Relaxed structures from a DFT study of an O vacancy near the interface of amorphous HfO2 on amorphous InGaZn4O7

They can include metastable forms and reference structures, such as a clean host or a free molecule. Learned potentials proposed many of the starting structures, and made any amorphous part.

A periodic cell (Ga11Hf40In11O156Zn44, charge +2), relaxed in r2SCAN:
262
Lattice="11 0 0 0 11 0 0 0 26.5684" pbc="T T T"
O 4.376 8.637 0.197
O 2.933 6.481 0.648
O 10.967 7.144 0.594
In 1.501 2.545 0.845
O 9.712 9.505 0.896
Zn 0.142 10.809 1.05
O 6.718 8.95 1.092
Zn 7.299 7.093 1.162
O 1.302 4.502 1.448
O 6.113 5.527 1.396
Zn 2.704 8.329 1.393
O 5.245 0.046 1.488
Zn 5.91 1.892 1.479
In 7.974 10.547 1.545
O 1.834 9.98 1.558
Zn 3.359 0.106 1.98
O 10.876 1.607 2.013
Zn 4.353 6.021 2.015
O 7.837 1.573 2.06
Zn 10.169 7.968 2.214
Zn 5.255 9.148 2.359
O 2.636 1.839 2.461
O 8.922 4.199 2.641
Ga 9.308 2.433 2.672
Zn 6.927 4.38 2.736
O 8.417 7.252 2.827
O 5.497 3.122 2.907
O 4.056 7.77 2.924
Zn 1.442 5.196 3.191
Zn 0.918 1.768 3.73
O 3.431 5.38 3.671
O 0.153 6.569 3.696
O 7.523 10.293 3.67
In 3.65 3.171 3.789
O 4.193 10.435 3.847
O 10.271 9.213 3.912
In 9.062 5.703 4.132
Zn 5.902 0.228 4.339
O 1.599 3.52 4.353
Zn 8.156 8.594 4.393
O 9.829 1.836 4.456
Zn 9.418 10.937 4.46
O 7.135 4.775 4.688
Ga 3.538 7.029 4.672
Ga 0.412 8.049 4.792
O 2.218 8.456 4.896
Ga 2.89 10.163 5.064
O 1.61 0.531 5.171
O 4.822 1.953 5.173
Zn 6.209 3.273 5.381
O 8.159 7.166 5.682
Zn 0.996 4.646 5.842
O 4.986 7.37 5.779
O 10 4.928 5.875
Zn 9.486 3.038 6.041
Zn 6.462 6.07 6.04
O 8.78 10.25 6.14
O 2.317 6.03 6.243
O 6.149 10.764 6.32
O 10.978 7.841 6.574
Ga 1.037 1.29 6.712
Zn 5.561 8.931 6.739
Zn 4.668 0.975 6.8
O 7.725 2.381 6.766
O 3.578 10.255 6.834
O 0.441 2.992 6.907
O 5.327 4.492 6.867
Ga 7.747 0.475 7.005
In 9.372 6.524 7.314
Zn 10.12 9.491 7.29
O 10.665 0.385 7.55
Zn 3.728 5.372 7.458
Zn 1.654 7.329 7.676
O 7.624 5.476 8.032
In 6.566 3.599 8.347
O 5.103 1.934 8.431
O 2.027 1.054 8.462
O 6.212 8.339 8.461
Ga 2.687 10.264 8.457
Zn 0.67 3.964 8.635
O 1.333 9.091 8.646
O 10.822 5.716 8.684
O 9.3 8.386 8.748
O 7.663 0.283 8.833
O 3.362 6.934 8.769
O 2.61 4.226 8.87
Ga 0.123 0.996 9.212
Zn 3.346 2.499 9.174
Zn 5.675 0.523 9.608
In 6.743 6.444 9.645
Zn 4.55 8.261 9.71
O 4.067 10.232 9.708
O 10.893 2.651 9.82
In 7.63 9.345 9.866
O 5.28 4.925 10.032
In 10.84 8.932 10.202
O 7.294 3.155 10.392
In 3.239 5.598 10.445
Ga 10.345 5.939 10.448
O 10.365 10.931 10.427
Zn 8.093 1.372 10.564
O 8.501 6.137 10.856
O 3.922 2.062 10.99
O 0.581 7.19 11.003
O 6.234 8.014 10.956
O 6.755 0.025 11.139
Zn 5.497 3.411 11.353
O 8.985 8.972 11.5
Zn 8.456 4.294 11.613
O 3.754 7.371 11.581
O 10.496 4.57 11.685
In 3.548 10.972 11.699
Zn 10.798 2.625 11.762
O 1.707 10 11.883
Zn 2.035 8.117 12.119
O 2.427 4.704 12.168
O 9.094 1.607 12.276
Zn 9.606 10.682 12.269
Zn 2.727 2.695 12.451
Zn 8.341 7.44 12.529
Ga 5.209 7.956 12.652
O 4.866 9.77 12.761
O 1.022 1.853 12.997
Zn 0.602 5.468 13.087
Zn 6.528 10.794 13.059
O 5.158 3.98 13.188
O 6.612 6.982 13.405
O 3.794 0.996 13.501
O 8.222 4.098 13.518
O 1.501 7.148 13.685
Zn 1.138 10.887 13.72
Zn 3.499 4.967 13.826
O 9.616 6.66 13.827
O 6.62 1.623 13.868
Ga 8.345 2.287 13.922
O 10.307 9.961 13.904
Zn 6.527 5.068 13.955
Zn 10.807 8.095 14.337
O 7.295 9.537 14.311
O 2.947 3.152 14.453
O 10.966 4.277 14.61
O 4.584 8.06 14.647
Hf 4.865 2.237 14.74
Zn 4.162 10.259 14.692
O 2.284 9.709 14.86
Hf 1.113 2.666 15.045
O 9.438 1.53 15.193
Hf 9.307 5.255 15.314
Hf 2.633 7.69 15.388
Hf 8.861 10.269 15.44
O 3.075 5.723 15.53
Hf 6.598 7.817 15.549
O 1.057 0.807 15.615
O 7.294 5.862 15.602
O 4.822 0.664 16.042
O 5.095 3.782 16.067
O 0.705 7.859 16.116
O 8.555 8.294 16.145
O 8.224 3.72 16.18
O 7.629 0.423 16.569
O 10.358 9.929 16.699
O 1.829 3.286 16.846
Hf 1.409 10.233 16.898
O 5.441 6.563 17.032
O 5.918 9.094 16.995
O 9.833 5.964 17.087
O 2.999 8.749 17.13
Hf 8.784 2.069 17.236
Hf 3.373 4.623 17.234
Hf 6.632 4.703 17.378
Hf 10.231 7.932 17.53
Hf 5.904 0.049 17.695
O 1.984 0.666 18.121
O 10.265 3.47 18.075
Hf 4.525 7.906 18.196
O 10.182 0.982 18.321
O 7.283 2.85 18.325
O 3.013 6.249 18.402
Hf 0.924 2.263 18.547
O 4.927 4.27 18.531
O 0.579 9.212 18.648
O 7.72 5.811 18.735
O 7.49 0.263 19.05
O 8.859 8.627 18.951
O 4.756 9.877 18.979
O 5.134 1.496 19.234
O 2.338 3.813 19.219
Hf 9.6 5.085 19.187
O 0.202 6.649 19.216
Hf 9.336 10.596 19.607
O 5.641 7.393 19.859
Hf 4.212 3.242 20.126
Hf 1.81 5.657 20.136
Hf 7.216 1.996 20.339
Hf 7.686 7.649 20.289
O 8.658 3.616 20.399
O 0.631 1.997 20.538
Hf 1.149 8.863 20.484
Hf 4.402 10.987 20.581
O 2.707 7.536 20.735
O 2.436 10.37 20.661
O 10.942 4.642 20.791
O 8.978 1.118 20.878
O 8.965 6.357 20.975
O 5.918 3.428 21.141
O 10.86 10.356 21.053
O 3.374 1.699 21.198
O 3.541 4.944 21.267
O 8.332 9.493 21.291
O 6.186 0.522 21.481
Hf 10.01 2.741 21.598
Hf 4.702 7.343 21.712
Hf 1.618 0.807 21.908
O 4.766 9.415 21.865
O 10.963 7.939 22.071
O 6.74 7.919 22.175
O 1.388 5.875 22.373
Hf 10.194 5.885 22.514
O 7.86 2.538 22.706
O 5.721 5.867 22.728
Hf 6.655 9.968 22.674
O 1.662 3.1 22.903
Hf 9.944 9.861 22.89
O 10.844 1.117 23.011
Hf 6.516 4.051 23.021
O 1.516 9.707 23.018
Hf 2.867 4.551 23.181
O 10.276 3.927 23.251
O 3.599 7.395 23.412
O 8.264 5.471 23.514
Hf 1.555 7.667 23.48
O 8.297 10.878 23.531
O 4.59 3.457 23.662
O 2.505 0.91 23.789
O 8.85 8.262 23.812
Hf 7.115 7.075 24.143
O 5.685 0.649 24.323
Hf 0.448 2.486 24.541
O 10.963 6.73 24.527
O 6.056 8.898 24.511
Hf 7.752 1.472 24.636
O 2.455 5.713 24.831
O 10.751 9.723 24.813
Hf 4.064 1.883 24.924
O 7.119 3.536 25.017
Zn 9.075 4.144 24.952
Hf 1.823 10.435 25.008
O 9.505 2.099 25.181
O 5.608 6.143 25.332
O 2.13 8.43 25.314
O 2.337 2.973 25.516
Hf 3.919 7.186 25.49
Hf 9.846 8.123 25.69
O 10.923 4.139 25.768
O 3.626 0.053 25.889
O 8.167 7.053 25.978
Hf 5.548 10.202 26.048
O 0.829 0.909 26.062
O 7.337 0.241 26.229
Zn 5.873 4.421 26.296
Hf 1.067 5.669 26.379
O 4.993 2.684 26.519

A periodic cell (Ga11Hf40In11O156Zn44, charge +2), relaxed in r2SCAN:
262
Lattice="11 0 0 0 11 0 0 0 26.5684" pbc="T T T"
O 4.397 8.63 0.121
O 2.958 6.491 0.642
O 10.978 7.138 0.594
In 1.48 2.564 0.831
O 6.772 8.952 0.904
O 9.719 9.502 0.923
Zn 0.126 10.826 1.034
Zn 7.331 7.098 1.13
Zn 2.802 8.391 1.337
O 6.143 5.537 1.38
O 5.211 0.002 1.498
Zn 5.922 1.825 1.454
O 1.328 4.518 1.466
O 1.838 9.996 1.458
In 7.976 10.508 1.581
Zn 3.34 0.102 2.014
O 10.854 1.609 2.029
Zn 4.384 6.05 1.968
Zn 10.183 7.952 2.212
O 7.8 1.448 2.31
O 2.617 1.871 2.46
Zn 5.501 9.173 2.453
O 8.892 4.149 2.684
Zn 6.912 4.365 2.727
Ga 9.288 2.384 2.752
O 5.472 3.127 2.815
O 8.427 7.281 2.819
O 4.174 7.854 2.849
Zn 1.469 5.22 3.206
O 7.025 9.958 3.547
Zn 0.959 1.859 3.706
O 3.448 5.47 3.662
O 0.13 6.539 3.7
In 3.679 3.216 3.758
O 10.323 9.197 3.936
O 4.006 10.567 3.882
In 9.014 5.724 4.125
Zn 5.776 0.26 4.323
O 1.661 3.553 4.395
O 9.907 1.868 4.519
Ga 3.649 7.155 4.54
Zn 8.164 8.699 4.461
O 7.081 4.813 4.675
Zn 10.029 10.953 4.653
Ga 0.428 7.97 4.822
O 2.227 8.421 4.859
Ga 2.756 10.179 5.085
O 1.325 0.428 5.174
O 4.839 1.998 5.16
Zn 6.224 3.301 5.427
O 8.14 7.2 5.699
O 4.982 7.401 5.776
Zn 0.953 4.642 5.871
O 9.955 4.94 5.872
O 8.771 10.295 5.986
Zn 9.46 3.061 6.074
Zn 6.448 6.088 6.058
O 6.113 10.774 6.314
O 2.189 6.004 6.377
O 10.934 7.874 6.585
Ga 0.975 1.294 6.75
Zn 5.637 8.93 6.713
Zn 4.63 0.997 6.778
O 7.696 2.398 6.751
O 3.452 10.368 6.825
Ga 7.731 0.489 6.939
O 0.405 2.998 6.939
O 5.302 4.523 6.885
In 9.352 6.523 7.317
Zn 10.02 9.495 7.283
Zn 3.678 5.381 7.449
O 10.573 0.39 7.56
Zn 1.582 7.288 7.766
O 7.608 5.477 8.037
O 5.068 1.942 8.418
In 6.518 3.619 8.378
O 1.942 1.06 8.496
O 6.213 8.342 8.451
Ga 2.638 10.275 8.478
Zn 0.655 3.979 8.669
O 10.818 5.747 8.695
O 9.268 8.403 8.749
O 1.306 9.082 8.672
O 7.651 0.273 8.774
O 3.364 6.932 8.804
O 2.586 4.216 8.914
Ga 0.047 1.016 9.223
Zn 3.319 2.491 9.191
Zn 5.674 0.521 9.567
In 6.734 6.451 9.652
Zn 4.537 8.269 9.7
O 4.05 10.242 9.691
O 10.795 2.672 9.818
In 7.61 9.355 9.867
O 5.29 4.91 10.041
In 10.813 8.95 10.217
O 7.288 3.141 10.391
O 10.298 10.944 10.432
Zn 8.109 1.367 10.537
In 3.252 5.592 10.464
Ga 10.331 5.952 10.463
O 8.486 6.138 10.862
O 6.205 8.022 10.944
O 3.918 2.056 10.996
O 0.554 7.211 11.018
O 6.753 0.035 11.107
Zn 5.502 3.39 11.368
O 8.96 8.974 11.506
Zn 8.448 4.289 11.611
O 3.742 7.363 11.61
O 10.492 4.58 11.69
In 3.542 10.973 11.697
Zn 10.78 2.632 11.772
O 1.694 10.007 11.865
Zn 2.023 8.123 12.12
O 2.421 4.701 12.176
O 9.077 1.61 12.281
Zn 9.571 10.685 12.288
Zn 2.721 2.694 12.457
Zn 8.336 7.443 12.544
Ga 5.199 7.96 12.658
O 4.871 9.778 12.749
O 1.013 1.857 12.992
Zn 6.529 10.8 13.041
Zn 0.604 5.471 13.093
O 5.154 3.98 13.189
O 6.603 6.984 13.403
O 3.784 0.993 13.503
O 8.215 4.101 13.515
O 1.497 7.152 13.688
Zn 1.133 10.891 13.716
Zn 3.497 4.968 13.827
O 9.612 6.665 13.832
O 6.611 1.624 13.859
Ga 8.336 2.292 13.928
O 10.307 9.962 13.902
Zn 6.523 5.069 13.959
Zn 10.807 8.098 14.342
O 7.302 9.543 14.295
O 2.944 3.152 14.455
O 10.963 4.28 14.609
O 4.585 8.079 14.649
Hf 4.859 2.236 14.743
Zn 4.163 10.26 14.692
O 2.28 9.71 14.851
Hf 1.109 2.669 15.047
O 9.439 1.534 15.191
Hf 9.306 5.258 15.317
Hf 2.632 7.695 15.39
Hf 8.858 10.274 15.438
O 3.08 5.729 15.527
Hf 6.597 7.821 15.55
O 1.059 0.81 15.611
O 7.295 5.866 15.601
O 4.821 0.665 16.044
O 5.096 3.784 16.063
O 0.708 7.86 16.12
O 8.552 8.301 16.144
O 8.224 3.72 16.176
O 7.627 0.431 16.561
O 10.362 9.931 16.689
O 1.828 3.292 16.843
Hf 1.412 10.241 16.897
O 5.444 6.571 17.027
O 5.921 9.1 16.992
O 9.836 5.971 17.087
O 3.001 8.759 17.128
Hf 8.786 2.07 17.238
Hf 3.376 4.625 17.231
Hf 6.635 4.707 17.379
Hf 10.232 7.94 17.529
Hf 5.908 0.055 17.697
O 1.99 0.673 18.119
O 10.268 3.474 18.071
Hf 4.528 7.912 18.195
O 10.191 0.985 18.315
O 7.287 2.858 18.324
O 3.019 6.254 18.394
Hf 0.927 2.268 18.548
O 4.93 4.273 18.526
O 0.573 9.229 18.647
O 7.725 5.811 18.73
O 8.862 8.64 18.947
O 7.505 0.273 19.041
O 4.763 9.88 18.979
O 5.139 1.497 19.229
O 2.346 3.817 19.214
Hf 9.605 5.092 19.186
O 0.214 6.662 19.214
Hf 9.351 10.602 19.611
O 5.655 7.401 19.851
Hf 4.219 3.242 20.123
Hf 1.821 5.661 20.134
Hf 7.227 2.001 20.338
Hf 7.697 7.662 20.29
O 8.668 3.624 20.398
O 0.638 2 20.538
Hf 1.155 8.861 20.476
Hf 4.411 10.989 20.583
O 2.724 7.543 20.72
O 2.446 10.366 20.667
O 10.952 4.648 20.787
O 8.99 1.125 20.875
O 8.982 6.369 20.96
O 5.927 3.432 21.133
O 10.878 10.361 21.058
O 3.383 1.698 21.202
O 3.553 4.945 21.257
O 8.353 9.507 21.296
O 6.197 0.531 21.474
Hf 10.018 2.748 21.602
Hf 4.72 7.354 21.703
Hf 1.622 0.804 21.909
O 4.781 9.423 21.868
O 10.978 7.943 22.066
O 6.757 7.93 22.166
O 1.406 5.88 22.364
Hf 10.207 5.892 22.505
O 7.875 2.544 22.701
O 5.734 5.875 22.714
Hf 6.671 9.985 22.68
O 1.677 3.105 22.891
Hf 9.962 9.868 22.901
O 10.845 1.126 23.003
Hf 6.534 4.058 23.012
O 1.515 9.714 23.036
Hf 2.886 4.551 23.171
O 10.299 3.936 23.255
O 3.609 7.4 23.398
O 8.28 5.474 23.482
Hf 1.567 7.671 23.476
O 8.316 10.877 23.562
O 4.609 3.455 23.652
O 2.476 0.922 23.806
O 8.878 8.256 23.807
Hf 7.138 7.076 24.131
O 5.72 0.638 24.304
Hf 0.478 2.482 24.53
O 10.98 6.725 24.523
O 6.102 8.905 24.492
Hf 7.767 1.488 24.65
O 2.471 5.703 24.823
O 10.753 9.731 24.835
Hf 4.081 1.874 24.913
Zn 9.106 4.155 24.949
O 7.15 3.554 25.009
Hf 1.836 10.429 25.038
O 9.528 2.111 25.175
O 5.633 6.134 25.314
O 2.127 8.412 25.312
O 2.367 2.971 25.517
Hf 3.939 7.168 25.459
Hf 9.864 8.11 25.686
O 10.963 4.132 25.781
O 3.654 0.045 25.858
O 8.211 6.993 25.952
Hf 5.58 10.194 26.048
O 0.832 0.925 26.067
O 7.316 0.371 26.315
Zn 5.894 4.413 26.29
Hf 1.096 5.677 26.383
O 5.034 2.665 26.493

A periodic cell (Ga11Hf40In11O156Zn44, charge +1, net moment 1 μB), relaxed in r2SCAN:
262
Lattice="11 0 0 0 11 0 0 0 26.5684" pbc="T T T"
O 4.368 8.632 0.227
O 10.953 7.136 0.572
O 2.929 6.475 0.664
In 1.472 2.493 0.893
O 9.697 9.516 0.864
O 6.741 8.993 1.041
Zn 7.323 7.122 1.135
Zn 0.147 10.79 1.083
O 6.14 5.578 1.331
Zn 5.819 1.853 1.446
Zn 2.709 8.31 1.432
O 1.285 4.471 1.478
In 7.98 10.577 1.54
O 5.121 0.016 1.564
O 1.809 9.942 1.616
O 10.803 1.616 2.035
Zn 4.375 5.983 1.997
O 7.737 1.576 2.138
Zn 10.181 7.981 2.198
Zn 3.277 0.024 2.272
Zn 5.275 9.108 2.303
O 2.524 1.79 2.599
O 5.3 3.313 2.582
O 8.882 4.223 2.595
Ga 9.229 2.456 2.668
Zn 6.875 4.396 2.709
O 8.426 7.266 2.798
O 4.103 7.76 2.906
Zn 1.435 5.234 3.199
O 3.413 5.396 3.648
O 0.143 6.61 3.666
O 7.515 10.276 3.68
Zn 0.797 1.888 3.783
In 3.654 3.205 3.768
O 10.264 9.259 3.905
O 4.152 10.435 4.04
In 9.077 5.707 4.116
Zn 5.907 0.223 4.335
O 1.61 3.578 4.4
Zn 8.154 8.57 4.361
O 9.743 1.888 4.468
Zn 9.376 10.955 4.488
O 7.142 4.804 4.637
Ga 3.595 7.007 4.661
Ga 0.417 8.088 4.775
O 2.233 8.452 4.792
O 5.001 2.032 4.995
Ga 3.154 9.922 5.447
Zn 6.336 3.316 5.458
O 5.135 7.345 5.63
O 8.245 7.166 5.658
Zn 1.034 4.704 5.924
O 10.04 4.949 5.862
Zn 9.511 3.078 6.122
Zn 6.54 6.059 6.091
O 8.769 10.336 6.2
Ga 1.002 1.316 6.32
O 2.413 6.077 6.261
O 5.976 10.822 6.365
O 2.703 0.495 6.537
O 0.056 7.9 6.564
Zn 4.584 1.257 6.704
Zn 5.603 8.874 6.733
O 7.72 2.413 6.778
O 0.485 2.983 6.921
O 5.327 4.461 6.867
Ga 7.626 0.499 6.992
O 3.59 9.194 7.115
In 9.444 6.573 7.327
Zn 10.164 9.536 7.308
O 10.976 0.326 7.486
Zn 3.722 5.295 7.516
Zn 1.986 7.605 7.547
O 7.614 5.491 7.968
O 5.085 1.959 8.43
In 6.541 3.614 8.408
O 6.419 8.296 8.387
Ga 2.721 10.354 8.402
Zn 0.651 3.9 8.693
O 10.704 5.588 8.715
O 9.39 8.386 8.748
O 1.41 9.104 8.724
O 7.633 0.285 8.799
O 2.606 4.182 8.887
O 3.491 6.878 8.872
Ga 0.237 0.956 9.21
O 2.103 0.904 9.294
Zn 3.334 2.458 9.289
Zn 4.658 8.338 9.417
Zn 5.715 0.535 9.618
In 6.76 6.423 9.63
O 4.18 10.231 9.652
O 10.711 2.592 9.766
In 7.706 9.337 9.838
O 5.335 4.86 10.021
In 10.951 8.943 10.243
O 10.221 10.911 10.311
O 7.348 3.11 10.39
Zn 8.239 1.343 10.465
In 3.289 5.535 10.484
Ga 10.321 5.925 10.46
O 8.467 6.128 10.882
O 6.063 7.976 10.863
O 0.582 7.138 11.037
O 4.076 2.053 11.057
O 6.869 10.989 11.117
Zn 5.589 3.357 11.394
O 8.985 8.906 11.497
Zn 8.451 4.263 11.62
In 3.451 10.957 11.584
Zn 10.813 2.605 11.713
O 10.456 4.544 11.696
O 1.665 9.857 11.854
O 2.311 4.581 12.088
O 3.721 6.909 12.112
Zn 2.074 7.998 12.172
Zn 9.544 10.658 12.21
O 9.111 1.601 12.27
Zn 2.759 2.654 12.435
Zn 8.346 7.412 12.554
Ga 5.2 7.93 12.592
O 4.779 9.723 12.653
O 1.028 1.82 12.959
Zn 6.444 10.776 12.986
Zn 0.56 5.451 13.084
O 5.155 4.013 13.174
O 6.594 7.022 13.416
O 3.74 0.938 13.479
O 8.199 4.102 13.537
Zn 3.49 5.115 13.631
Zn 1.1 10.877 13.692
O 6.572 1.624 13.795
O 1.412 7.127 13.759
Ga 8.307 2.277 13.863
O 9.59 6.658 13.87
O 10.261 9.977 13.864
Zn 6.511 5.087 13.969
Zn 10.773 8.125 14.347
O 7.213 9.572 14.3
O 2.965 3.197 14.409
O 10.941 4.269 14.634
Zn 4.122 10.246 14.643
Hf 4.832 2.237 14.698
O 4.556 8.183 14.748
O 2.217 9.712 14.862
Hf 1.143 2.691 14.994
O 9.356 1.526 15.174
Hf 9.297 5.265 15.353
O 3.112 5.747 15.443
Hf 2.603 7.707 15.419
Hf 8.792 10.324 15.373
Hf 6.542 7.841 15.545
O 1.024 0.848 15.595
O 7.28 5.888 15.612
O 4.794 0.677 16.023
O 5.108 3.764 16.046
O 8.512 8.336 16.118
O 8.213 3.752 16.215
O 0.674 7.92 16.163
O 7.572 0.449 16.548
O 10.295 9.989 16.62
O 1.828 3.315 16.817
Hf 1.347 10.274 16.874
O 5.397 6.559 17.03
O 5.91 9.094 17.031
Hf 3.388 4.632 17.135
O 9.834 6.018 17.132
Hf 8.746 2.069 17.222
O 2.932 8.779 17.179
Hf 6.607 4.709 17.378
Hf 10.131 8.024 17.482
Hf 5.871 0.061 17.677
O 1.955 0.703 18.092
O 10.248 3.51 18.078
Hf 4.486 7.919 18.198
O 10.16 1.024 18.299
O 7.25 2.847 18.325
O 2.976 6.23 18.321
Hf 0.91 2.305 18.526
O 4.89 4.262 18.508
O 7.689 5.795 18.737
O 0.364 9.384 18.651
O 8.77 8.658 18.93
O 7.492 0.275 19.022
O 4.732 9.881 18.97
O 5.092 1.494 19.219
O 2.313 3.803 19.225
Hf 9.562 5.107 19.193
O 0.273 6.836 19.325
Hf 9.36 10.605 19.573
O 5.64 7.425 19.85
Hf 4.183 3.232 20.099
Hf 1.839 5.676 20.088
Hf 7.198 1.985 20.318
Hf 7.661 7.705 20.319
O 8.637 3.632 20.39
Hf 1.066 8.772 20.393
O 0.623 2 20.531
O 2.75 7.572 20.618
O 2.383 10.315 20.566
Hf 4.341 10.974 20.554
O 10.938 4.671 20.755
O 8.973 1.117 20.858
O 8.963 6.398 20.954
O 5.892 3.413 21.121
O 10.868 10.343 21.064
O 3.319 1.671 21.195
O 3.57 5.012 21.196
O 8.34 9.51 21.294
O 6.149 0.515 21.438
Hf 10 2.738 21.579
Hf 4.674 7.381 21.679
Hf 1.57 0.713 21.845
O 4.682 9.447 21.898
O 10.935 7.989 22.086
O 6.688 7.997 22.192
O 1.394 5.957 22.323
Hf 10.214 5.89 22.474
O 7.843 2.532 22.689
O 5.728 5.886 22.662
Hf 6.545 10.05 22.739
Hf 9.851 9.87 22.848
O 10.83 1.157 22.962
O 1.737 3.293 23.009
Hf 6.531 4.072 22.981
O 1.645 9.724 23.009
O 10.285 3.937 23.215
Hf 2.962 4.718 23.153
O 3.551 7.284 23.377
O 8.262 5.494 23.468
Hf 1.518 7.718 23.485
O 4.614 3.493 23.645
O 8.25 10.888 23.559
O 2.337 1.014 23.795
O 8.806 8.279 23.808
Hf 7.09 7.08 24.11
O 5.678 0.588 24.232
Hf 0.523 2.483 24.505
O 10.946 6.723 24.503
O 5.974 8.876 24.546
Hf 7.744 1.517 24.647
O 10.773 9.67 24.732
Hf 4.027 1.904 24.851
Zn 9.114 4.146 24.909
O 2.453 5.7 24.881
O 7.16 3.581 24.986
Hf 1.812 10.445 24.994
O 9.524 2.088 25.126
O 5.575 6.124 25.276
O 2.15 8.439 25.308
Hf 3.905 7.191 25.495
O 2.369 2.91 25.631
O 10.949 4.114 25.75
Hf 9.834 8.11 25.658
O 3.63 0.038 25.784
O 8.154 7.045 25.943
O 0.802 0.873 26.088
Hf 5.51 10.209 26.055
O 7.251 0.335 26.27
Zn 5.888 4.415 26.277
O 5.078 2.616 26.38
Hf 1.065 5.64 26.403
